Relaxed structures from a DFT study of these cases:
- a Si dangling bond (backed by three Si) with added OH near the interface of HfO2 on Si(001)
- a Si dangling bond (backed by three Si) near the interface of HfO2 on Si(001)

They can include metastable forms and reference structures, such as a clean host or a free molecule. Learned potentials proposed many of the starting structures, and made any amorphous part.

A periodic cell (H4Hf39O91Si104), relaxed in r2SCAN:
238
Lattice="10.8885 0 0 0 10.8885 0 -0.3885 -0.5417 31.6355" pbc="T T T"
O 1.159 4.137 0.242
O 1.286 9.337 0.164
Si 7.603 8.387 0.37
Si 0.139 10.491 0.395
Si 5.321 10.71 0.413
Si 2.391 3.084 0.522
Si 10.839 5.177 0.642
Si 7.337 3.159 0.675
Si 2.358 8.215 0.689
Si 5.781 4.996 0.756
Si 1.217 1.323 1.666
Si 9.289 9.492 1.675
Si 6.489 1.334 1.853
Si 9.235 3.995 1.852
Si 3.928 4.122 1.935
Si 6.659 6.817 1.894
Si 3.892 9.506 1.871
Si 1.102 6.74 1.961
Si 7.975 -0.019 3.106
Si 10.686 2.617 3.111
Si 2.521 0.022 3.169
Si 5.251 8.141 3.227
Si 10.59 8.154 3.183
Si 5.171 2.661 3.28
Si 2.54 5.445 3.279
Si 8.023 5.458 3.255
Si 9.33 1.31 4.52
Si 1.148 4.011 4.524
Si 1.125 9.522 4.505
Si 6.638 9.519 4.53
Si 3.84 1.317 4.628
Si 6.599 4.064 4.554
Si 3.883 6.809 4.614
Si 9.348 6.793 4.629
Si 5.264 -0.037 5.917
Si 10.671 -0.034 5.908
Si 2.49 2.696 5.948
Si 7.979 2.691 5.889
Si 5.245 5.417 5.939
Si 10.725 5.401 5.918
Si 2.491 8.173 5.911
Si 7.961 8.159 5.933
Si 1.135 1.328 7.284
Si 6.62 1.334 7.28
Si 3.877 4.055 7.301
Si 9.34 4.051 7.258
Si 1.178 6.773 7.295
Si 6.609 6.792 7.282
Si 3.885 9.502 7.268
Si 9.328 9.501 7.3
Si 2.529 -0.022 8.614
Si 5.255 2.69 8.649
Si 10.687 2.702 8.64
Si 7.991 5.427 8.608
Si 5.233 8.135 8.635
Si 7.97 -0.027 8.663
Si 2.536 5.421 8.676
Si 10.691 8.131 8.652
Si 3.869 1.322 10.001
Si 9.344 1.348 10.008
Si 1.161 4.043 10.025
Si 6.64 4.081 9.972
Si 3.917 6.775 10.032
Si 9.336 6.755 10.014
Si 1.195 9.5 9.982
Si 6.583 9.49 10.011
Si 10.743 -0.008 11.333
Si 8.002 2.749 11.34
Si 5.213 -0.036 11.372
Si 2.527 2.678 11.388
Si 5.29 5.397 11.374
Si 10.707 5.41 11.397
Si 7.93 8.089 11.353
Si 2.548 8.151 11.361
Si 6.57 1.425 12.622
Si 9.342 9.492 12.581
Si 3.924 4.031 12.722
Si 1.231 6.767 12.72
Si 1.182 1.323 12.789
Si 9.354 4.058 12.788
Si 6.613 6.727 12.803
Si 3.872 9.484 12.783
Si 7.98 0.045 13.806
Si 10.681 8.145 13.953
Si 5.263 2.693 14.129
Si 2.638 5.413 14.095
Si 5.212 8.084 14.139
Si 2.536 -0.031 14.187
Si -0.134 2.727 14.166
Si 7.99 5.369 14.202
Si 6.681 9.589 15.149
Si 9.236 1.318 15.301
Si 9.469 6.759 15.411
Si 1.117 9.414 15.422
Si 1.309 4.087 15.519
Si 3.96 1.297 15.563
Si 6.592 4.018 15.603
Si 3.92 6.722 15.639
Si 8.117 8.34 16.428
Si 10.332 10.601 16.552
Si 5.554 -0.022 16.747
Si 0.34 5.862 16.722
Si 1.982 7.619 16.66
Si 7.678 2.289 16.788
Si 2.917 2.958 16.89
Si 5.146 5.2 17.103
O 9.184 9.484 17.195
O 6.634 1.103 17.331
O 6.985 7.644 17.325
O 4.034 4.016 17.567
O 10.605 0.42 18.017
H 8.377 2.837 17.977
O 5.011 9.88 17.961
H 2.164 8.056 18.063
O -0.005 5.413 18.237
O 2.365 2.315 18.289
O 5.74 5.748 18.533
Hf 5.985 7.989 19.031
Hf 9.247 10.219 19.301
O 7.732 8.971 19.401
Hf 1.012 1.391 19.46
O 1.688 10.287 19.539
O 3.92 7.875 19.579
Hf 3.691 9.987 19.701
O 10.594 2.834 19.787
O 8.591 6.139 19.845
O 8.103 0.888 19.872
O 4.35 1.049 19.927
O 5.992 3.005 20.019
Hf 10.132 4.852 19.98
Hf 3.964 3.153 20.217
O 10.129 8.734 20.306
Hf 6.844 4.941 20.439
O 2.509 4.549 20.493
O 5.504 9.71 20.616
O 8.521 3.767 20.658
O 6.53 7.113 20.74
O 10.505 0.37 20.772
Hf 6.266 0.87 20.759
O 2.11 1.966 21.073
O 4.84 5.045 21.069
Hf 3.363 6.608 21.142
Hf 8.393 7.838 21.158
Hf 9.229 1.996 21.377
Hf 0.88 9.578 21.474
O 0.376 5.278 21.551
O 1.549 7.643 21.578
O 2.972 10.062 21.632
O 7.638 9.899 21.877
O 7.315 1.932 22.17
O 4.091 2.858 22.256
Hf 1.684 3.808 22.287
O 4.442 7.663 22.335
O 9.173 6.356 22.41
O 6.931 4.929 22.495
O 5.259 0.446 22.642
O -0.205 2.833 22.551
Hf 3.206 0.856 22.756
Hf 5.717 9.11 22.764
O 3.068 5.423 22.945
O 10.23 8.743 22.863
Hf 0.197 6.772 23.001
O 1.109 -0.22 23.243
Hf 5.049 4.52 23.236
O 7.445 7.963 23.233
O 9.272 0.755 23.34
O 2.057 2.268 23.691
Hf 8.649 9.763 23.699
Hf 7.87 6.014 24.001
Hf 0.223 1.489 24.08
Hf 6.764 1.474 24.061
O 0.899 5.044 24.075
O 1.68 7.728 24.343
O 6.722 10.351 24.436
O 3.319 -0.263 24.497
O 6.048 3.263 24.455
O 5.766 6.002 24.501
O 9.977 6.665 24.841
O 5 8.599 24.762
Hf 2.651 5.991 24.962
O 3.721 4.253 25.115
O 8.602 4.429 25.188
Hf 1.675 9.576 25.265
O 5.13 1.322 25.543
O 0.234 2.871 25.547
O 8.07 1.535 25.664
O 8.903 9.613 25.692
O 0.743 0.41 25.784
Hf 10.556 4.829 25.777
O 7.695 7.04 25.833
Hf 4.777 10.276 25.934
Hf 5.723 7.261 26.087
Hf 4.45 2.979 26.41
O 3.713 6.843 26.487
O 1.443 5.71 26.575
Hf 9.448 7.781 26.57
Hf 7.847 3.236 26.737
O 0.382 8.71 26.728
O 3.046 9.475 26.787
O 6.031 4.184 26.925
O 6.26 9.172 27.047
Hf 8.037 -0.175 27.291
Hf 0.501 1.828 27.343
O 2.538 2.698 27.295
O 9.769 3.428 27.402
O 9.902 6.002 27.533
O 9.833 0.518 27.844
O 4.524 0.304 27.927
O 7.087 1.655 27.879
O 6.172 6.705 28.115
Hf 2.424 6.778 28.122
O 8.943 8.915 28.204
O 1.458 0.252 28.534
O 4.72 2.953 28.703
O 3.724 5.313 28.651
Hf -0.041 9.741 28.696
Hf 3.166 10.01 28.828
O 7.809 4.174 28.924
Hf 5.745 4.904 28.896
Hf 10.299 4.684 29.036
O 1.642 8.507 29.018
O 0.615 3 29.063
Hf 2.59 3.606 29.118
O 4.313 8.362 29.137
O 6.968 -0.473 29.169
O 1.311 5.417 29.201
Hf 6.315 8.477 29.174
Hf 5.789 1.207 29.338
H 7.753 3.457 29.595
O 7.455 7.362 30.477
O 10.222 10.276 30.507
O 4.41 -0.079 30.597
O 6.904 2.231 30.705
O 2.791 2.447 30.733
O 5.319 4.867 30.816
O 9.789 5.134 30.883
H 2.63 7.004 31.167
O 6.037 9.008 31.551

A periodic cell (H4Hf39O91Si104), relaxed in r2SCAN:
238
Lattice="10.8885 0 0 0 10.8885 0 -0.3885 -0.5417 31.6355" pbc="T T T"
O 1.327 9.363 0.161
O 1.18 4.154 0.264
Si 7.63 8.398 0.38
Si 0.158 10.496 0.394
Si 5.346 10.718 0.416
Si 2.404 3.091 0.535
Si 7.41 3.23 0.708
Si 5.799 5.021 0.748
Si 10.863 5.2 0.651
Si 2.39 8.233 0.686
Si 1.231 1.331 1.67
Si 9.319 9.497 1.684
Si 6.534 1.363 1.81
Si 9.284 4.033 1.903
Si 3.954 4.134 1.933
Si 6.681 6.831 1.903
Si 3.92 9.52 1.879
Si 1.131 6.762 1.963
Si 8.004 0.004 3.094
Si 10.717 2.622 3.132
Si 2.542 0.034 3.171
Si 5.273 8.154 3.235
Si 10.618 8.168 3.193
Si 5.214 2.679 3.264
Si 2.568 5.462 3.278
Si 8.039 5.485 3.28
Si 9.348 1.32 4.53
Si 1.178 4.029 4.529
Si 1.149 9.537 4.514
Si 6.662 9.542 4.525
Si 3.874 1.333 4.616
Si 6.621 4.079 4.565
Si 3.904 6.823 4.622
Si 9.374 6.815 4.644
Si 5.285 -0.023 5.917
Si 10.691 -0.023 5.916
Si 2.522 2.709 5.945
Si 7.998 2.703 5.899
Si 5.262 5.429 5.947
Si 10.747 5.413 5.925
Si 2.51 8.184 5.919
Si 7.982 8.183 5.936
Si 1.159 1.343 7.282
Si 6.636 1.346 7.286
Si 3.895 4.067 7.309
Si 9.36 4.063 7.264
Si 1.196 6.786 7.303
Si 6.628 6.809 7.283
Si 3.904 9.516 7.27
Si 9.346 9.516 7.31
Si 2.544 -0.011 8.617
Si 10.706 2.712 8.642
Si 8.006 5.44 8.61
Si 5.249 8.147 8.639
Si 7.984 -0.015 8.671
Si 5.27 2.7 8.656
Si 2.551 5.431 8.683
Si 10.704 8.141 8.66
Si 3.881 1.333 10.006
Si 9.359 1.361 10.011
Si 1.174 4.054 10.032
Si 6.653 4.094 9.975
Si 3.93 6.787 10.036
Si 9.348 6.765 10.021
Si 1.208 9.511 9.986
Si 6.596 9.501 10.017
Si -0.135 0.001 11.337
Si 8.013 2.759 11.343
Si 5.221 -0.027 11.378
Si 2.537 2.686 11.394
Si 5.3 5.407 11.378
Si 10.715 5.418 11.403
Si 7.939 8.098 11.359
Si 2.557 8.16 11.365
Si 6.578 1.434 12.625
Si 9.35 9.501 12.586
Si 3.933 4.04 12.726
Si 1.237 6.776 12.725
Si 1.189 1.331 12.794
Si 9.361 4.066 12.794
Si 6.62 6.736 12.808
Si 3.878 9.492 12.789
Si 7.984 0.052 13.81
Si 10.684 8.152 13.958
Si 5.268 2.7 14.134
Si 2.642 5.42 14.099
Si 5.214 8.09 14.144
Si 2.539 -0.025 14.193
Si -0.131 2.732 14.171
Si 7.993 5.375 14.207
Si 6.681 9.597 15.153
Si 9.237 1.324 15.306
Si 9.468 6.768 15.415
Si 1.117 9.421 15.43
Si 1.31 4.094 15.521
Si 3.961 1.305 15.566
Si 6.593 4.025 15.609
Si 3.921 6.728 15.644
Si 8.11 8.343 16.434
Si 10.325 10.603 16.559
Si 0.338 5.867 16.725
Si 1.981 7.623 16.665
Si 5.552 -0.016 16.753
Si 7.679 2.294 16.794
Si 2.912 2.962 16.895
Si 5.143 5.204 17.109
O 9.177 9.486 17.199
O 6.633 1.108 17.333
O 6.975 7.648 17.327
O 4.03 4.019 17.572
O 10.59 0.423 18.022
H 8.377 2.839 17.984
O 5.002 9.887 17.963
H 2.162 8.06 18.067
O -0.014 5.414 18.236
O 2.354 2.316 18.29
O 5.735 5.752 18.537
Hf 5.975 7.991 19.038
Hf 9.232 10.221 19.308
O 7.72 8.971 19.406
Hf 0.999 1.39 19.464
O 1.675 10.286 19.54
O 3.909 7.878 19.58
Hf 3.678 9.99 19.704
O 10.578 2.832 19.787
O 8.579 6.139 19.849
O 8.087 0.888 19.883
O 4.334 1.051 19.934
O 5.977 3.005 20.031
Hf 10.118 4.85 19.978
Hf 3.946 3.158 20.213
O 10.117 8.734 20.305
Hf 6.832 4.944 20.448
O 2.486 4.549 20.49
O 5.491 9.713 20.62
O 8.508 3.767 20.663
O 6.519 7.116 20.747
O 10.49 0.369 20.78
Hf 6.25 0.879 20.775
O 2.09 1.961 21.074
O 4.819 5.05 21.061
Hf 3.342 6.609 21.141
Hf 8.385 7.838 21.169
Hf 9.213 1.997 21.384
Hf 0.863 9.573 21.478
O 0.355 5.272 21.551
O 1.528 7.638 21.58
O 2.955 10.061 21.635
O 7.624 9.892 21.884
O 7.309 1.932 22.185
O 4.056 2.868 22.248
Hf 1.668 3.802 22.29
O 4.425 7.662 22.334
O 9.149 6.345 22.419
O 6.907 4.931 22.499
O 5.246 0.452 22.647
O -0.22 2.823 22.56
Hf 3.199 0.856 22.753
Hf 5.703 9.107 22.762
O 3.041 5.428 22.941
O 10.199 8.731 22.855
Hf 0.172 6.762 23.004
Hf 5.022 4.523 23.23
O 7.425 7.958 23.242
O 1.086 -0.243 23.258
O 9.246 0.754 23.367
O 2.043 2.256 23.69
Hf 8.63 9.753 23.709
Hf 7.847 6.004 24.017
Hf 0.21 1.477 24.089
Hf 6.783 1.484 24.094
O 0.873 5.035 24.072
O 1.651 7.725 24.347
O 5.991 3.247 24.424
O 6.699 10.353 24.441
O 3.308 -0.262 24.5
O 5.741 5.993 24.511
O 9.95 6.652 24.845
O 4.983 8.59 24.763
Hf 2.624 5.986 24.96
O 3.681 4.244 25.105
O 8.559 4.421 25.223
Hf 1.665 9.571 25.269
O 0.241 2.858 25.547
O 5.134 1.322 25.574
O 8.05 1.535 25.716
O 8.887 9.605 25.699
O 0.732 0.398 25.795
Hf 10.525 4.804 25.777
O 7.668 7.045 25.837
Hf 4.78 10.271 25.919
Hf 5.693 7.251 26.096
Hf 4.419 2.985 26.407
O 3.679 6.829 26.495
O 1.415 5.68 26.566
Hf 9.426 7.764 26.576
O 0.361 8.701 26.735
Hf 7.819 3.261 26.839
O 3.05 9.475 26.789
O 5.98 4.193 26.9
O 6.247 9.181 27.051
Hf 8.023 -0.165 27.288
O 2.521 2.69 27.319
Hf 0.492 1.82 27.356
O 9.782 3.398 27.384
O 9.878 5.981 27.534
O 4.507 0.307 27.939
O 9.822 0.5 27.858
O 7.051 1.644 27.907
Hf 2.371 6.703 28.126
O 6.159 6.711 28.117
O 8.915 8.898 28.212
O 1.445 0.227 28.545
O 4.726 2.944 28.73
O 3.699 5.295 28.678
Hf -0.056 9.724 28.692
Hf 3.146 9.958 28.817
O 7.784 4.152 28.871
Hf 5.828 4.882 28.888
Hf 10.182 4.633 29.038
O 1.644 8.473 29.011
O 0.572 2.973 29.09
Hf 2.552 3.608 29.136
O 6.954 -0.461 29.185
O 1.241 5.376 29.193
O 4.364 8.407 29.204
Hf 6.353 8.472 29.174
Hf 5.707 1.173 29.305
H 7.509 3.049 30.039
O 7.483 7.364 30.494
O 10.215 10.258 30.512
O 4.415 -0.052 30.623
O 7.094 2.344 30.658
O 2.795 2.445 30.746
O 5.352 4.868 30.81
O 9.77 5.128 30.91
H 2.657 7.013 31.169
O 6.072 9.024 31.573

A periodic cell (H4Hf39O91Si104), relaxed in HSE06:
238
Lattice="10.8885 0 0 0 10.8885 0 -0.3885 -0.5417 31.6355" pbc="T T T"
O 1.328 9.365 0.19
O 1.172 4.145 0.297
Si 7.625 8.408 0.398
Si 0.161 10.498 0.403
Si 5.347 10.723 0.435
Si 2.401 3.092 0.554
Si 7.404 3.23 0.742
Si 10.863 5.2 0.663
Si 2.387 8.238 0.717
Si 5.799 5.02 0.761
Si 1.228 1.333 1.686
Si 9.319 9.503 1.695
Si 6.528 1.363 1.837
Si 9.282 4.04 1.92
Si 3.952 4.135 1.947
Si 6.677 6.835 1.914
Si 3.918 9.527 1.899
Si 1.126 6.762 1.981
Si 8.004 0.005 3.108
Si 10.713 2.623 3.143
Si 2.537 0.039 3.186
Si 5.269 8.155 3.247
Si 10.611 8.17 3.203
Si 5.207 2.682 3.28
Si 2.566 5.463 3.29
Si 8.033 5.489 3.29
Si 9.345 1.323 4.54
Si 1.174 4.029 4.536
Si 1.144 9.537 4.521
Si 6.66 9.542 4.533
Si 3.868 1.335 4.629
Si 6.616 4.082 4.572
Si 3.899 6.825 4.631
Si 9.368 6.818 4.653
Si 5.281 -0.023 5.921
Si 10.686 -0.022 5.92
Si 7.992 2.704 5.902
Si 10.743 5.413 5.928
Si 2.504 8.185 5.923
Si 7.976 8.184 5.943
Si 2.515 2.711 5.952
Si 5.257 5.43 5.951
Si 1.153 1.343 7.283
Si 6.631 1.347 7.286
Si 3.89 4.068 7.311
Si 9.355 4.064 7.263
Si 1.19 6.786 7.304
Si 6.622 6.809 7.285
Si 3.899 9.516 7.27
Si 9.341 9.517 7.312
Si 2.538 -0.012 8.613
Si 10.699 2.711 8.638
Si 8.001 5.439 8.606
Si 5.242 8.147 8.636
Si 7.978 -0.014 8.668
Si 5.264 2.699 8.653
Si 2.544 5.431 8.68
Si 10.698 8.14 8.656
Si 3.875 1.331 9.999
Si 9.352 1.36 10.005
Si 1.167 4.053 10.024
Si 6.648 4.093 9.967
Si 3.924 6.787 10.029
Si 9.342 6.764 10.014
Si 1.202 9.511 9.979
Si 6.588 9.501 10.01
Si 10.746 -0.001 11.326
Si 8.007 2.759 11.333
Si 7.931 8.095 11.346
Si 5.214 -0.029 11.368
Si 2.529 2.682 11.38
Si 5.293 5.405 11.366
Si 10.708 5.416 11.392
Si 2.55 8.159 11.354
Si 6.572 1.433 12.61
Si 9.341 9.498 12.57
Si 3.924 4.036 12.707
Si 1.23 6.774 12.71
Si 1.182 1.328 12.779
Si 9.354 4.064 12.781
Si 6.613 6.735 12.792
Si 3.871 9.49 12.776
Si 7.975 0.047 13.791
Si 10.676 8.149 13.939
Si 5.259 2.699 14.111
Si 2.634 5.415 14.075
Si 5.207 8.086 14.125
Si 2.53 -0.028 14.176
Si -0.137 2.729 14.152
Si 7.985 5.375 14.188
Si 6.671 9.595 15.135
Si 9.233 1.317 15.283
Si 9.46 6.769 15.395
Si 1.106 9.416 15.407
Si 3.954 1.305 15.54
Si 1.303 4.094 15.496
Si 6.582 4.026 15.582
Si 3.912 6.718 15.613
Si 8.104 8.347 16.416
Si 10.317 10.597 16.545
Si 1.974 7.612 16.63
Si 5.54 -0.013 16.731
Si 0.326 5.862 16.701
Si 7.669 2.293 16.754
Si 2.904 2.961 16.867
Si 5.133 5.202 17.085
O 9.168 9.487 17.184
O 6.623 1.113 17.292
O 6.972 7.664 17.315
O 4.02 4.017 17.534
H 8.364 2.833 17.946
O 10.589 0.41 18.009
H 2.174 8.044 18.031
O 4.994 9.905 17.951
O 2.337 2.307 18.25
O -0.032 5.409 18.207
O 5.723 5.753 18.51
Hf 5.977 7.99 19.029
Hf 9.231 10.219 19.299
Hf 1.003 1.39 19.447
O 7.726 8.961 19.406
O 1.682 10.293 19.533
O 3.912 7.891 19.574
Hf 3.687 9.999 19.704
O 10.58 2.828 19.78
O 8.087 0.879 19.887
O 4.338 1.061 19.946
O 8.586 6.131 19.859
Hf 10.122 4.844 19.961
O 5.978 3.005 20.052
Hf 3.951 3.165 20.231
O 10.113 8.741 20.307
O 2.495 4.561 20.494
Hf 6.838 4.941 20.458
O 5.498 9.722 20.615
O 8.515 3.763 20.654
O 6.523 7.105 20.729
O 10.496 0.37 20.762
Hf 6.252 0.883 20.783
O 2.097 1.978 21.055
O 4.824 5.053 21.065
Hf 3.348 6.617 21.141
Hf 8.383 7.835 21.165
Hf 9.22 1.994 21.376
O 0.35 5.272 21.542
Hf 0.862 9.576 21.471
O 1.528 7.642 21.576
O 2.95 10.069 21.626
O 7.624 9.882 21.888
O 7.323 1.919 22.196
O 4.047 2.879 22.254
Hf 1.666 3.809 22.285
O 4.432 7.67 22.328
O 9.151 6.354 22.425
O 6.91 4.927 22.505
O 5.244 0.457 22.648
O -0.215 2.82 22.552
Hf 3.194 0.857 22.748
Hf 5.708 9.112 22.765
O 3.044 5.441 22.938
O 10.208 8.735 22.853
Hf 0.172 6.766 22.999
Hf 5.019 4.534 23.233
O 7.427 7.956 23.238
O 1.099 -0.236 23.252
O 9.266 0.744 23.365
O 2.041 2.258 23.676
Hf 8.632 9.752 23.705
Hf 7.854 6.005 24.022
Hf 0.215 1.479 24.083
Hf 6.773 1.485 24.103
O 0.878 5.043 24.069
O 1.648 7.73 24.346
O 5.956 3.237 24.427
O 6.704 10.355 24.429
O 3.318 -0.261 24.497
O 5.757 5.991 24.517
O 9.953 6.646 24.846
O 4.997 8.589 24.768
Hf 2.62 5.995 24.957
O 3.683 4.262 25.099
O 8.564 4.42 25.236
Hf 1.672 9.579 25.264
O 0.244 2.857 25.546
O 5.143 1.314 25.597
O 8.038 1.536 25.721
O 8.884 9.599 25.698
O 0.744 0.405 25.786
Hf 10.531 4.803 25.779
O 7.677 7.045 25.839
Hf 4.783 10.265 25.924
Hf 5.705 7.247 26.102
Hf 4.43 2.997 26.389
O 3.684 6.832 26.491
O 1.423 5.685 26.565
Hf 9.438 7.765 26.572
O 0.363 8.716 26.729
O 3.054 9.483 26.787
Hf 7.836 3.256 26.861
O 5.993 4.177 26.911
O 6.248 9.169 27.054
Hf 8.041 -0.171 27.296
O 2.54 2.69 27.318
Hf 0.511 1.82 27.352
O 9.803 3.405 27.388
O 9.896 5.983 27.535
O 9.841 0.498 27.854
O 7.086 1.635 27.932
O 4.527 0.285 27.953
Hf 2.387 6.692 28.124
O 6.162 6.702 28.124
O 8.936 8.902 28.207
O 1.458 0.222 28.544
O 4.74 2.929 28.739
O 3.714 5.28 28.671
Hf -0.043 9.725 28.69
Hf 3.153 9.951 28.815
O 7.793 4.149 28.871
Hf 5.838 4.866 28.899
Hf 10.206 4.634 29.041
O 1.654 8.465 28.999
O 0.592 2.974 29.082
Hf 2.57 3.598 29.14
O 6.964 -0.477 29.182
O 1.264 5.366 29.195
O 4.365 8.402 29.211
Hf 6.349 8.464 29.176
Hf 5.725 1.16 29.308
H 7.516 3.018 30.088
O 7.473 7.377 30.513
O 10.237 10.253 30.517
O 4.433 -0.049 30.638
O 7.095 2.328 30.694
O 2.786 2.454 30.766
O 5.357 4.852 30.821
O 9.791 5.12 30.913
H 2.654 7.019 31.201
O 6.071 9.031 31.604
